Relaxed structures from a DFT study of these cases:
- tricarbonyl(1,3-cyclohexadiene)ruthenium adsorbed on a full inhibitor layer of (dimethylamino)trimethylsilane (bound by SiMe3(NMe2) → SiC5H14N* + ½ H2; 1.9 per nm²) on bare Ru(0001)
- the reaction Ru(chd)(CO)3 → Ru(chd)(CO)2* + CO* (Ru(chd)(CO)3 = tricarbonyl(1,3-cyclohexadiene)ruthenium) at a full inhibitor layer of (dimethylamino)trimethylsilane (bound by SiMe3(NMe2) → SiC5H14N* + ½ H2; 1.9 per nm²) on bare Ru(0001)
- the reaction Ru(chd)(CO)3 → Ru(chd)(CO)3* (between the inhibitors; Ru(chd)(CO)3 = tricarbonyl(1,3-cyclohexadiene)ruthenium) at a full inhibitor layer of (dimethylamino)trimethylsilane (bound by SiMe3(NMe2) → SiC5H14N* + ½ H2; 1.9 per nm²) on bare Ru(0001)
- the reaction Ru(chd)(CO)3 → C9H7O3Ru* + H* (by C-H scission; Ru(chd)(CO)3 = tricarbonyl(1,3-cyclohexadiene)ruthenium) at a full inhibitor layer of (dimethylamino)trimethylsilane (bound by SiMe3(NMe2) → SiC5H14N* + ½ H2; 1.9 per nm²) on bare Ru(0001)
- tricarbonyl(1,3-cyclohexadiene)ruthenium adsorbed on a full inhibitor layer of (dimethylamino)trimethylsilane (bound by SiMe3(NMe2) → SiC5H14N* + ½ H2; 1.9 per nm²), less one molecule per cell, on bare Ru(0001)
- the reaction Ru(chd)(CO)3 → Ru(chd)(CO)2* + CO* (Ru(chd)(CO)3 = tricarbonyl(1,3-cyclohexadiene)ruthenium) at a full inhibitor layer of (dimethylamino)trimethylsilane (bound by SiMe3(NMe2) → SiC5H14N* + ½ H2; 1.9 per nm²), less one molecule per cell, on bare Ru(0001)

They can include metastable forms and reference structures, such as a clean host or a free molecule. Learned potentials proposed many of the starting structures, and made any amorphous part.

A slab (C24H50N3O3Ru101Si3), relaxed in r2SCAN+rVV10 with the first 50 atoms held:
184
Lattice="13.485 0 0 -6.7425 11.6784 0 0 0 30" pbc="T T F"
Ru 0 1.557 6
Ru 2.697 1.557 6
Ru 5.394 1.557 6
Ru 8.091 1.557 6
Ru 10.788 1.557 6
Ru -1.349 3.893 6
Ru 1.348 3.893 6
Ru 4.045 3.893 6
Ru 6.742 3.893 6
Ru 9.439 3.893 6
Ru -2.697 6.229 6
Ru 0 6.229 6
Ru 2.697 6.229 6
Ru 5.394 6.229 6
Ru 8.091 6.229 6
Ru -4.046 8.564 6
Ru -1.349 8.564 6
Ru 1.348 8.564 6
Ru 4.045 8.564 6
Ru 6.742 8.564 6
Ru -5.394 10.9 6
Ru -2.697 10.9 6
Ru 0 10.9 6
Ru 2.697 10.9 6
Ru 5.394 10.9 6
Ru 1.348 0.779 8.126
Ru 4.045 0.779 8.126
Ru 6.742 0.779 8.126
Ru 9.439 0.779 8.126
Ru 12.136 0.779 8.126
Ru 0 3.114 8.126
Ru 2.697 3.114 8.126
Ru 5.394 3.114 8.126
Ru 8.091 3.114 8.126
Ru 10.788 3.114 8.126
Ru -1.349 5.45 8.126
Ru 1.348 5.45 8.126
Ru 4.045 5.45 8.126
Ru 6.742 5.45 8.126
Ru 9.439 5.45 8.126
Ru -2.697 7.786 8.126
Ru 0 7.786 8.126
Ru 2.697 7.786 8.126
Ru 5.394 7.786 8.126
Ru 8.091 7.786 8.126
Ru -4.046 10.121 8.126
Ru -1.349 10.121 8.126
Ru 1.348 10.121 8.126
Ru 4.045 10.121 8.126
Ru 6.742 10.121 8.126
Ru 2.69 1.542 10.24
Ru 0.013 1.557 10.242
Ru 5.404 1.557 10.244
Ru 4.039 3.889 10.225
Ru 6.755 3.895 10.239
Ru 2.695 6.235 10.245
Ru 5.397 6.225 10.247
Ru -4.055 8.546 10.228
Ru 1.348 8.567 10.245
Ru 4.033 8.557 10.242
Ru 6.733 8.556 10.234
Ru -5.401 10.904 10.192
Ru -2.686 10.911 10.243
Ru 0.006 10.903 10.202
Ru 2.697 10.901 10.238
Ru 5.391 10.912 10.242
Ru 8.091 1.559 10.279
Ru 10.791 1.575 10.266
Ru -1.341 3.899 10.271
Ru 1.321 3.889 10.252
Ru 9.447 3.895 10.266
Ru -2.685 6.216 10.28
Ru -0.007 6.212 10.26
Ru 8.078 6.225 10.252
Ru -1.345 8.577 10.258
Ru 12.113 0.796 12.275
Ru 2.704 3.138 12.263
Ru 8.136 3.132 12.292
Ru 10.781 3.119 12.312
Ru 5.379 3.168 12.292
Ru 4.024 5.45 12.273
Ru 9.426 5.429 12.29
Ru 1.394 5.454 12.289
Ru 8.071 7.749 12.298
Ru -2.682 7.787 12.294
Ru 0.043 7.774 12.288
Ru 2.69 7.789 12.282
Ru 5.361 7.79 12.283
Ru -4.054 10.132 12.291
Ru 1.345 10.124 12.325
Ru 4.018 10.092 12.255
Ru 6.685 10.106 12.281
Ru 4.034 0.824 12.423
Ru 6.752 0.757 12.378
Ru 9.482 0.761 12.384
Ru 6.71 5.421 12.389
Ru -1.335 5.469 12.431
Ru -1.382 10.132 12.418
Ru 1.396 0.786 12.512
Ru 0.031 3.126 12.547
C 5.278 1.717 13.726
C -2.754 9.525 13.935
C -5.505 10.888 13.863
C 0.701 1.898 14.086
C 0.399 10.861 14.082
H 6.915 0.297 14.211
C 8.284 7.508 14.381
O -2.573 8.378 14.399
O 6.939 10.405 14.383
H 9.093 6.786 14.541
H 4.905 8.207 14.514
H -0.489 10.345 14.495
H 11.761 0.673 14.629
H 7.229 3.379 14.639
H 0.561 7.037 14.581
H 4.49 10.654 14.635
Ru -3.669 11.155 14.616
H -0.014 1.36 14.712
H 1.531 2.194 14.739
Si 0.023 4.12 14.715
N 6.446 5.327 14.694
N -1.033 5.632 14.689
H 4.368 5.697 14.656
H -4.827 8.462 14.745
N 9.678 0.421 14.754
H 10.13 2.471 14.845
H 4.812 3.979 14.839
H 2.135 5.586 14.8
O 5.509 1.94 14.898
H 2.796 8.672 14.961
H 8.406 4.637 15.078
H 10.658 4.615 15.121
C 5.073 4.995 15.119
C 4.295 11.643 15.057
C 7.375 4.302 15.203
C -0.314 6.813 15.207
H -0.971 7.675 15.22
H 8.464 2.059 15.27
H 2.451 3.93 15.273
C 1.715 4.735 15.345
H -2.893 6.383 15.297
C 9.498 1.745 15.372
Si 6.903 6.93 15.392
Si 1.72 10.897 15.376
C -2.282 5.5 15.453
C 5.397 8.001 15.481
C 2.393 9.223 15.811
H 5.688 8.973 15.885
H 5.461 0.119 16.02
H 4.641 7.56 16.132
H 4.484 11.604 16.142
H -1.539 2.711 16.191
H 4.963 5.08 16.212
H 0.044 6.628 16.23
H 1.541 8.655 16.203
C -0.597 3.249 16.294
H 7.189 4.08 16.262
H -5.489 9.711 16.313
C -2.224 11.36 16.309
C 3.436 0.591 16.449
H 3.552 1.665 16.377
H 9.77 1.736 16.435
H 1.636 5.024 16.4
H 1.24 0.492 16.488
H -2.082 5.416 16.528
C -4.533 10.199 16.468
C -4.57 11.618 16.521
H 0.161 2.54 16.632
H 3.143 9.274 16.602
H -1.404 9.423 16.658
H -3.455 8.396 16.799
H 7.337 0.84 16.972
C 1.131 11.57 17.029
H -0.714 3.987 17.092
C -2.138 10.092 17.118
C 7.415 6.648 17.184
C -3.501 9.405 17.215
H 8.367 6.121 17.272
H 0.472 10.838 17.499
H 8.729 0.025 17.699
H 7.536 7.621 17.668
H 6.666 6.094 17.759
H -1.747 10.334 18.115
H -3.813 9.295 18.263

A slab (C24H50N3O3Ru101Si3), relaxed in r2SCAN+rVV10 with the first 50 atoms held:
184
Lattice="13.485 0 0 -6.7425 11.6784 0 0 0 30" pbc="T T F"
Ru 0 1.557 6
Ru 2.697 1.557 6
Ru 5.394 1.557 6
Ru 8.091 1.557 6
Ru 10.788 1.557 6
Ru -1.349 3.893 6
Ru 1.348 3.893 6
Ru 4.045 3.893 6
Ru 6.742 3.893 6
Ru 9.439 3.893 6
Ru -2.697 6.229 6
Ru 0 6.229 6
Ru 2.697 6.229 6
Ru 5.394 6.229 6
Ru 8.091 6.229 6
Ru -4.046 8.564 6
Ru -1.349 8.564 6
Ru 1.348 8.564 6
Ru 4.045 8.564 6
Ru 6.742 8.564 6
Ru -5.394 10.9 6
Ru -2.697 10.9 6
Ru 0 10.9 6
Ru 2.697 10.9 6
Ru 5.394 10.9 6
Ru 1.348 0.779 8.126
Ru 4.045 0.779 8.126
Ru 6.742 0.779 8.126
Ru 9.439 0.779 8.126
Ru 12.136 0.779 8.126
Ru 0 3.114 8.126
Ru 2.697 3.114 8.126
Ru 5.394 3.114 8.126
Ru 8.091 3.114 8.126
Ru 10.788 3.114 8.126
Ru -1.349 5.45 8.126
Ru 1.348 5.45 8.126
Ru 4.045 5.45 8.126
Ru 6.742 5.45 8.126
Ru 9.439 5.45 8.126
Ru -2.697 7.786 8.126
Ru 0 7.786 8.126
Ru 2.697 7.786 8.126
Ru 5.394 7.786 8.126
Ru 8.091 7.786 8.126
Ru -4.046 10.121 8.126
Ru -1.349 10.121 8.126
Ru 1.348 10.121 8.126
Ru 4.045 10.121 8.126
Ru 6.742 10.121 8.126
Ru 2.693 1.536 10.234
Ru 5.405 1.559 10.238
Ru 1.324 3.899 10.236
Ru 4.049 3.894 10.22
Ru 6.759 3.892 10.24
Ru 2.697 6.233 10.241
Ru -4.056 8.547 10.231
Ru 1.351 8.568 10.245
Ru 4.034 8.561 10.242
Ru 6.728 8.561 10.229
Ru -5.407 10.899 10.182
Ru -2.69 10.912 10.237
Ru 0.012 10.904 10.201
Ru 2.699 10.902 10.236
Ru 5.39 10.91 10.242
Ru 0.008 1.556 10.26
Ru 8.095 1.559 10.282
Ru 10.789 1.577 10.268
Ru -1.345 3.894 10.264
Ru 9.449 3.901 10.276
Ru -2.686 6.219 10.285
Ru -0.009 6.206 10.259
Ru 5.396 6.228 10.251
Ru 8.073 6.232 10.255
Ru -1.345 8.575 10.258
Ru 12.108 0.795 12.291
Ru 2.682 3.121 12.282
Ru 8.131 3.129 12.295
Ru 10.793 3.12 12.316
Ru 5.381 3.157 12.288
Ru 1.388 5.479 12.279
Ru 4.023 5.457 12.272
Ru 9.404 5.454 12.314
Ru 8.068 7.744 12.298
Ru -2.676 7.795 12.291
Ru 0.038 7.773 12.287
Ru 2.698 7.781 12.282
Ru 5.363 7.785 12.282
Ru -4.06 10.132 12.291
Ru 1.346 10.128 12.316
Ru 4.025 10.098 12.255
Ru 6.693 10.109 12.291
Ru 4.059 0.798 12.403
Ru 6.755 0.754 12.389
Ru 9.491 0.761 12.383
Ru 6.694 5.408 12.389
Ru -1.343 5.46 12.434
Ru -1.39 10.142 12.392
Ru 1.383 0.788 12.506
Ru 0.058 3.147 12.566
C 5.304 1.693 13.714
C 1.401 2.281 13.875
C -2.736 9.551 13.926
C -5.522 10.908 13.882
H 2.422 2.887 14.057
C 0.445 10.854 14.105
H 6.962 0.287 14.239
C 8.428 7.25 14.309
H 9.103 6.366 14.389
O -2.513 8.416 14.405
O 6.938 10.397 14.401
H -0.592 7.775 14.482
H 5.096 8.231 14.542
H -0.435 10.341 14.528
H 11.794 0.819 14.561
H 7.18 3.295 14.58
Ru -3.673 11.158 14.614
N 9.709 0.446 14.73
Si -0.055 4.123 14.735
N 6.444 5.261 14.697
N -1.014 5.691 14.68
H 4.389 5.74 14.688
H 0.841 6.726 14.671
H -4.479 8.068 14.732
H 4.598 10.771 14.652
H 9.916 2.542 14.802
H 4.739 3.997 14.827
H 2.988 8.698 14.849
O 5.478 1.931 14.892
H 1.263 1.982 14.915
C 11.101 0.09 15.027
C -0.193 6.876 14.978
H 8.374 4.501 15.099
C 5.058 4.99 15.13
H 2.265 5.18 15.096
C 7.332 4.191 15.183
C 9.399 1.745 15.349
H 8.331 1.931 15.279
H 10.633 4.854 15.27
Si 1.812 10.861 15.349
Si 7.019 6.825 15.377
H -2.743 6.613 15.461
C 5.58 7.982 15.501
C -2.2 5.679 15.554
C 1.522 4.64 15.686
C 2.561 9.204 15.716
H 5.905 8.932 15.928
H 5.459 0.15 16.035
H 11.548 2.923 15.965
H 11.307 0.116 16.109
H -0.402 2.099 16.14
C -0.873 3.083 16.094
H 2.008 3.753 16.099
H -0.206 7.099 16.054
H 4.813 7.552 16.147
H 1.742 8.583 16.095
H 7.113 3.931 16.227
H 4.966 5.054 16.225
H -5.426 9.616 16.251
C -2.214 11.361 16.317
H 3.513 1.634 16.422
H 9.697 1.769 16.405
C -4.491 10.134 16.434
H 1.224 0.403 16.514
C 3.423 0.556 16.475
H 1.233 5.27 16.533
H 3.313 9.27 16.505
C -4.572 11.552 16.522
H -1.899 5.552 16.602
H -1.383 9.414 16.554
H -3.395 8.347 16.836
H 7.398 0.686 17.038
C 1.238 11.443 17.044
H -0.717 3.564 17.065
C -2.092 10.066 17.073
H 8.481 5.938 17.225
C 7.563 6.526 17.156
C -3.449 9.374 17.204
H 0.621 10.66 17.491
H 7.756 7.49 17.635
H 6.793 6.022 17.748
H 2.097 11.589 17.708
H -1.655 10.272 18.059
H -3.756 9.309 18.257

A slab (C15H42N3Ru100Si3), relaxed in r2SCAN+rVV10 with the first 50 atoms held:
163
Lattice="13.485 0 0 -6.7425 11.6784 0 0 0 25" pbc="T T F"
Ru 0 1.557 6
Ru 2.697 1.557 6
Ru 5.394 1.557 6
Ru 8.091 1.557 6
Ru 10.788 1.557 6
Ru -1.349 3.893 6
Ru 1.348 3.893 6
Ru 4.045 3.893 6
Ru 6.742 3.893 6
Ru 9.439 3.893 6
Ru -2.697 6.229 6
Ru 0 6.229 6
Ru 2.697 6.229 6
Ru 5.394 6.229 6
Ru 8.091 6.229 6
Ru -4.046 8.564 6
Ru -1.349 8.564 6
Ru 1.348 8.564 6
Ru 4.045 8.564 6
Ru 6.742 8.564 6
Ru -5.394 10.9 6
Ru -2.697 10.9 6
Ru 0 10.9 6
Ru 2.697 10.9 6
Ru 5.394 10.9 6
Ru 1.348 0.779 8.126
Ru 4.045 0.779 8.126
Ru 6.742 0.779 8.126
Ru 9.439 0.779 8.126
Ru 12.136 0.779 8.126
Ru 0 3.114 8.126
Ru 2.697 3.114 8.126
Ru 5.394 3.114 8.126
Ru 8.091 3.114 8.126
Ru 10.788 3.114 8.126
Ru -1.349 5.45 8.126
Ru 1.348 5.45 8.126
Ru 4.045 5.45 8.126
Ru 6.742 5.45 8.126
Ru 9.439 5.45 8.126
Ru -2.697 7.786 8.126
Ru 0 7.786 8.126
Ru 2.697 7.786 8.126
Ru 5.394 7.786 8.126
Ru 8.091 7.786 8.126
Ru -4.046 10.121 8.126
Ru -1.349 10.121 8.126
Ru 1.348 10.121 8.126
Ru 4.045 10.121 8.126
Ru 6.742 10.121 8.126
Ru -0.012 1.559 10.249
Ru 5.396 1.569 10.234
Ru 0.005 6.229 10.245
Ru 2.698 6.224 10.24
Ru 8.084 6.218 10.239
Ru -1.339 8.56 10.222
Ru 1.345 8.562 10.241
Ru 4.04 8.571 10.246
Ru 6.74 8.553 10.249
Ru -5.406 10.897 10.239
Ru 2.703 1.57 10.254
Ru 8.091 1.561 10.259
Ru 10.788 1.554 10.255
Ru -1.351 3.891 10.253
Ru 1.354 3.892 10.257
Ru 4.043 3.884 10.267
Ru 6.734 3.905 10.275
Ru 9.437 3.886 10.255
Ru -2.69 6.23 10.259
Ru 5.4 6.213 10.269
Ru -4.048 8.55 10.258
Ru -2.681 10.919 10.26
Ru 0.006 10.904 10.25
Ru 2.7 10.898 10.251
Ru 5.389 10.908 10.255
Ru 1.342 0.746 12.286
Ru 3.996 0.78 12.343
Ru 6.75 0.784 12.296
Ru 9.426 0.781 12.312
Ru 12.11 0.779 12.302
Ru -0.033 3.13 12.299
Ru 5.405 3.104 12.312
Ru 8.084 3.067 12.29
Ru 10.795 3.092 12.301
Ru -1.33 5.414 12.292
Ru 4.037 5.447 12.293
Ru 9.467 5.438 12.298
Ru 1.349 5.492 12.281
Ru -2.656 7.793 12.315
Ru 2.685 7.783 12.292
Ru 5.33 7.779 12.281
Ru 8.055 7.839 12.308
Ru -4.024 10.137 12.263
Ru -1.311 10.117 12.321
Ru 1.389 10.143 12.294
Ru 4.035 10.123 12.3
Ru 6.714 10.072 12.328
Ru 2.673 3.137 12.405
Ru 6.776 5.465 12.423
Ru -0.006 7.786 12.37
C -1.218 8.537 13.982
C 2.748 0.236 14.063
H 1.595 0.323 14.15
H -2.275 8.099 14.188
C 7.614 8.71 14.234
H -1.346 9.674 14.192
H 9.374 6.367 14.276
H 6.856 9.546 14.346
H 9.146 4.554 14.388
H -3.818 10.906 14.492
H 0.499 3.95 14.579
H 0.473 2.175 14.737
N 2.415 3.067 14.71
N 7.391 5.707 14.717
H 4.51 7.075 14.68
H -4.952 9.1 14.689
C 8.851 5.537 14.802
H 5.556 2.193 14.858
H 1.894 7.402 14.93
H 4.03 4.394 14.956
H 2.44 5.149 15.018
C 0.978 3.087 15.067
H 7.11 3.666 15.125
H -1.197 5.751 15.096
Si 3.192 1.538 15.316
C 3.013 4.268 15.323
Si 6.929 7.359 15.322
H 1.881 9.099 15.385
C 6.804 4.632 15.534
H 5.722 4.693 15.508
C 5.082 7.414 15.554
Si -0.369 8.048 15.616
C 4.999 1.746 15.685
C 1.491 8.114 15.657
H 5.425 0.746 15.83
H 9.221 5.549 15.836
H 4.767 8.441 15.756
C -1 6.322 16.012
H 0.836 3.197 16.15
H -2.925 8.911 16.223
H 3.006 4.208 16.422
H 4.785 6.797 16.409
H 5.166 2.325 16.599
H 7.144 4.693 16.578
H -0.277 5.758 16.611
H -1.933 6.366 16.582
H 1.869 7.844 16.649
H 1.316 0.853 16.846
N -0.924 9.21 16.779
C 2.36 1.151 16.96
C 7.699 7.54 17.029
H 8.79 7.555 17.003
C -2.337 9.332 17.044
H -2.622 10.386 17.144
H 7.375 8.497 17.449
H 2.886 0.33 17.451
H 0.939 9.841 17.501
H 2.394 2.005 17.644
H 7.387 6.757 17.724
C -0.113 9.87 17.777
H -0.403 10.926 17.869
H -2.645 8.821 17.971
H -0.219 9.414 18.773

A slab (C24H50N3O3Ru101Si3), relaxed in r2SCAN+rVV10 with the first 50 atoms held:
184
Lattice="13.485 0 0 -6.7425 11.6784 0 0 0 30" pbc="T T F"
Ru 0 1.557 6
Ru 2.697 1.557 6
Ru 5.394 1.557 6
Ru 8.091 1.557 6
Ru 10.788 1.557 6
Ru -1.349 3.893 6
Ru 1.348 3.893 6
Ru 4.045 3.893 6
Ru 6.742 3.893 6
Ru 9.439 3.893 6
Ru -2.697 6.229 6
Ru 0 6.229 6
Ru 2.697 6.229 6
Ru 5.394 6.229 6
Ru 8.091 6.229 6
Ru -4.046 8.564 6
Ru -1.349 8.564 6
Ru 1.348 8.564 6
Ru 4.045 8.564 6
Ru 6.742 8.564 6
Ru -5.394 10.9 6
Ru -2.697 10.9 6
Ru 0 10.9 6
Ru 2.697 10.9 6
Ru 5.394 10.9 6
Ru 1.348 0.779 8.126
Ru 4.045 0.779 8.126
Ru 6.742 0.779 8.126
Ru 9.439 0.779 8.126
Ru 12.136 0.779 8.126
Ru 0 3.114 8.126
Ru 2.697 3.114 8.126
Ru 5.394 3.114 8.126
Ru 8.091 3.114 8.126
Ru 10.788 3.114 8.126
Ru -1.349 5.45 8.126
Ru 1.348 5.45 8.126
Ru 4.045 5.45 8.126
Ru 6.742 5.45 8.126
Ru 9.439 5.45 8.126
Ru -2.697 7.786 8.126
Ru 0 7.786 8.126
Ru 2.697 7.786 8.126
Ru 5.394 7.786 8.126
Ru 8.091 7.786 8.126
Ru -4.046 10.121 8.126
Ru -1.349 10.121 8.126
Ru 1.348 10.121 8.126
Ru 4.045 10.121 8.126
Ru 6.742 10.121 8.126
Ru -0.008 1.569 10.25
Ru 8.098 1.577 10.244
Ru 10.785 1.554 10.214
Ru 2.692 6.225 10.242
Ru 8.088 6.219 10.241
Ru -1.339 8.558 10.223
Ru 1.343 8.562 10.24
Ru 4.048 8.559 10.227
Ru 6.741 8.551 10.242
Ru -5.405 10.918 10.246
Ru -2.69 10.906 10.245
Ru 2.705 10.872 10.228
Ru 2.692 1.569 10.256
Ru 5.39 1.57 10.255
Ru -1.345 3.897 10.252
Ru 1.36 3.896 10.253
Ru 4.041 3.895 10.262
Ru 6.741 3.897 10.276
Ru 9.44 3.892 10.252
Ru -2.694 6.226 10.267
Ru -0.002 6.23 10.253
Ru 5.403 6.216 10.262
Ru -4.039 8.555 10.265
Ru -0.002 10.899 10.254
Ru 5.377 10.897 10.261
Ru 9.458 0.738 12.276
Ru 1.415 0.753 12.311
Ru 4.072 0.81 12.27
Ru 6.717 0.77 12.307
Ru 12.13 0.791 12.301
Ru 0.027 3.132 12.287
Ru 5.374 3.142 12.293
Ru -1.323 5.45 12.292
Ru 4.047 5.45 12.288
Ru 1.366 5.516 12.276
Ru 9.435 5.468 12.299
Ru -2.658 7.791 12.323
Ru 2.659 7.774 12.313
Ru 5.36 7.766 12.291
Ru 8.056 7.834 12.304
Ru -1.331 10.113 12.307
Ru 1.351 10.102 12.269
Ru 6.751 10.06 12.289
Ru -4.052 10.152 12.272
Ru 2.69 3.127 12.395
Ru 8.093 3.128 12.368
Ru 10.826 3.152 12.425
Ru 6.764 5.475 12.424
Ru -0.002 7.793 12.396
Ru 4.037 10.167 12.46
H 3.983 8.583 13.355
C 8.246 1.634 13.782
C -1.235 8.541 13.992
H 12.922 0.224 14.111
H -2.292 8.099 14.193
C 7.525 8.716 14.207
H -1.386 9.691 14.152
C 2.177 0.132 14.251
C 11.174 3.471 14.322
H 9.319 6.301 14.315
H 6.735 9.52 14.299
H -3.763 11.024 14.287
C 4.086 11.104 14.317
O 7.266 1.069 14.353
H 0.279 2.6 14.406
H 8.988 4.508 14.442
H 0.623 4.375 14.514
C 11.969 0.236 14.685
Ru 10.208 1.625 14.658
N 2.319 3.123 14.664
N 7.302 5.731 14.738
H -5.06 9.148 14.661
H 5.168 2.103 14.81
C 8.75 5.502 14.842
H -5.418 11.348 14.765
C 0.895 3.382 14.895
H 2.734 5.171 14.915
H 4.451 6.93 15.015
H 6.843 3.709 15.143
H 4.116 4.09 15.112
O -1.83 4.27 15.064
H 2.055 10.907 15.066
H 1.627 7.137 15.217
Si 2.807 1.503 15.34
C 3.061 4.209 15.326
H 1.962 8.852 15.333
C 3.062 11.225 15.329
Si 6.9 7.388 15.356
H 5.09 0.559 15.599
C 4.646 1.557 15.599
C 6.654 4.697 15.569
H 5.586 4.877 15.597
C 5.076 7.444 15.748
Si -0.459 8.268 15.719
C 1.387 8.042 15.783
H 4.736 8.483 15.775
C 11.87 0.989 15.909
H 9.11 5.507 15.879
H 0.629 3.364 15.96
H -0.855 1.741 16.089
C 9.352 2.364 16.146
H -2.948 9.486 16.088
H -0.751 5.854 16.26
H 2.891 4.214 16.413
H -2.293 6.672 16.368
H 4.884 2.034 16.556
H 7.047 4.711 16.594
C -1.224 6.787 16.557
N -0.916 9.705 16.593
H 4.897 7.003 16.734
H 8.895 7.696 16.849
H 1.718 7.899 16.817
C 3.419 11.09 16.796
C -2.323 9.833 16.917
H 0.933 1.162 16.99
C 2.006 1.351 17.034
C 7.814 7.617 16.981
C 11.417 0.226 17.132
O 8.852 2.745 17.113
H 3.551 10.032 17.056
H -2.577 10.881 17.105
H 7.475 8.556 17.431
H 0.973 10.12 17.38
H 2.576 11.45 17.388
H 5.491 11.251 17.467
H 2.459 0.502 17.553
H -1.087 6.91 17.637
C -0.075 10.284 17.618
H 2.174 2.233 17.658
H 7.618 6.82 17.703
H -0.238 11.367 17.684
H -2.608 9.259 17.815
H 11.221 0.921 17.953
H -0.268 9.857 18.617

A slab (C24H50N3O3Ru101Si3), relaxed in r2SCAN+rVV10 with the first 50 atoms held:
184
Lattice="13.485 0 0 -6.7425 11.6784 0 0 0 30" pbc="T T F"
Ru 0 1.557 6
Ru 2.697 1.557 6
Ru 5.394 1.557 6
Ru 8.091 1.557 6
Ru 10.788 1.557 6
Ru -1.349 3.893 6
Ru 1.348 3.893 6
Ru 4.045 3.893 6
Ru 6.742 3.893 6
Ru 9.439 3.893 6
Ru -2.697 6.229 6
Ru 0 6.229 6
Ru 2.697 6.229 6
Ru 5.394 6.229 6
Ru 8.091 6.229 6
Ru -4.046 8.564 6
Ru -1.349 8.564 6
Ru 1.348 8.564 6
Ru 4.045 8.564 6
Ru 6.742 8.564 6
Ru -5.394 10.9 6
Ru -2.697 10.9 6
Ru 0 10.9 6
Ru 2.697 10.9 6
Ru 5.394 10.9 6
Ru 1.348 0.779 8.126
Ru 4.045 0.779 8.126
Ru 6.742 0.779 8.126
Ru 9.439 0.779 8.126
Ru 12.136 0.779 8.126
Ru 0 3.114 8.126
Ru 2.697 3.114 8.126
Ru 5.394 3.114 8.126
Ru 8.091 3.114 8.126
Ru 10.788 3.114 8.126
Ru -1.349 5.45 8.126
Ru 1.348 5.45 8.126
Ru 4.045 5.45 8.126
Ru 6.742 5.45 8.126
Ru 9.439 5.45 8.126
Ru -2.697 7.786 8.126
Ru 0 7.786 8.126
Ru 2.697 7.786 8.126
Ru 5.394 7.786 8.126
Ru 8.091 7.786 8.126
Ru -4.046 10.121 8.126
Ru -1.349 10.121 8.126
Ru 1.348 10.121 8.126
Ru 4.045 10.121 8.126
Ru 6.742 10.121 8.126
Ru 2.694 1.535 10.226
Ru 0.008 1.56 10.25
Ru 5.403 1.55 10.244
Ru 1.329 3.903 10.236
Ru 4.055 3.891 10.229
Ru 2.697 6.228 10.243
Ru 5.398 6.232 10.248
Ru 1.348 8.569 10.241
Ru 4.034 8.567 10.236
Ru 6.728 8.567 10.234
Ru -5.391 10.894 10.179
Ru -2.703 10.891 10.224
Ru 0.017 10.906 10.192
Ru 2.698 10.901 10.239
Ru 5.386 10.906 10.24
Ru 8.107 1.561 10.265
Ru 10.787 1.584 10.267
Ru -1.348 3.899 10.265
Ru 6.749 3.895 10.265
Ru 9.443 3.9 10.28
Ru -2.686 6.221 10.292
Ru -0.011 6.208 10.263
Ru 8.071 6.229 10.263
Ru -4.056 8.56 10.253
Ru -1.341 8.582 10.261
Ru 6.762 0.757 12.294
Ru 12.108 0.79 12.28
Ru 2.688 3.117 12.277
Ru 5.391 3.103 12.265
Ru 8.108 3.11 12.291
Ru 10.797 3.134 12.317
Ru 1.378 5.483 12.277
Ru 4.026 5.47 12.272
Ru 9.401 5.466 12.337
Ru 8.11 7.716 12.347
Ru -2.672 7.811 12.296
Ru 0.036 7.781 12.284
Ru 2.705 7.778 12.277
Ru 5.309 7.769 12.29
Ru 1.345 10.135 12.326
Ru 4.022 10.098 12.257
Ru 6.698 10.155 12.319
Ru 1.351 0.845 12.402
Ru 4.086 0.814 12.413
Ru 9.498 0.772 12.377
Ru 6.685 5.408 12.389
Ru -1.335 5.467 12.446
Ru -4.055 10.117 12.371
Ru -1.377 10.15 12.367
Ru 0.044 3.156 12.563
H 6.73 8.496 13.17
C -5.391 11.017 13.781
C 1.365 2.257 13.86
C -2.613 9.617 13.933
H 2.366 2.872 14.056
C 0.474 10.971 14.124
H 6.93 0.399 14.219
C 4.444 1.253 14.264
H 9.125 5.973 14.303
C 8.588 6.973 14.268
O -2.473 8.479 14.444
O 7.09 10.587 14.404
H 11.868 0.9 14.517
H 6.883 3.181 14.551
H 0.869 6.737 14.618
H -0.592 7.763 14.567
H -0.377 10.433 14.561
H 4.68 10.847 14.641
N 9.782 0.518 14.69
H 4.553 4.206 14.677
N 6.407 5.232 14.7
N -0.97 5.673 14.698
H -4.171 7.663 14.697
Ru -3.429 11.269 14.735
H 10.01 2.612 14.759
Si -0.016 4.098 14.758
H 4.436 5.983 14.75
H 5.228 8.154 14.802
H 3.132 8.827 14.766
H 1.243 1.861 14.875
C 11.178 0.172 14.993
O 4.983 2.058 14.972
H 2.302 5.172 15.047
C -0.146 6.858 14.999
H 8.224 4.229 15.057
C 4.994 5.109 15.1
H 8.406 2.016 15.187
C 7.154 4.05 15.159
C 9.469 1.822 15.293
H -2.797 4.843 15.339
Si 1.883 10.944 15.322
Si 7.179 6.694 15.415
H -2.678 6.604 15.508
C -2.135 5.67 15.597
C 2.659 9.284 15.639
C 1.585 4.62 15.657
C 5.863 7.981 15.678
H 6.295 8.946 15.947
H -5.191 9.433 15.913
H 11.626 2.885 16.04
H 2.091 3.731 16.043
H 1.851 8.617 15.961
H 11.39 0.227 16.071
C -0.797 3.075 16.147
H -0.088 7.026 16.084
H -0.291 2.11 16.224
H 6.925 3.809 16.205
H 4.89 5.043 16.194
H 5.543 0.138 16.419
H 9.736 1.85 16.357
C -4.412 10.007 16.402
H 1.321 5.24 16.52
H 5.22 7.651 16.498
H -1.399 9.27 16.497
H 3.386 9.34 16.453
C -4.539 11.395 16.514
H -1.811 5.553 16.639
C -2.134 11.281 16.55
C 3.44 0.385 16.76
H 3.497 1.462 16.883
H -3.392 8.203 17.002
C 1.374 11.497 17.048
H 7.564 0.758 17.085
H -0.642 3.594 17.098
C 7.782 6.272 17.148
C -2.034 9.898 17.129
H 8.664 5.628 17.159
C -3.424 9.261 17.268
H 0.744 10.721 17.492
H 7.001 5.787 17.741
H 8.041 7.2 17.664
H 2.254 11.598 17.691
H -1.536 9.965 18.106
H -3.761 9.315 18.31
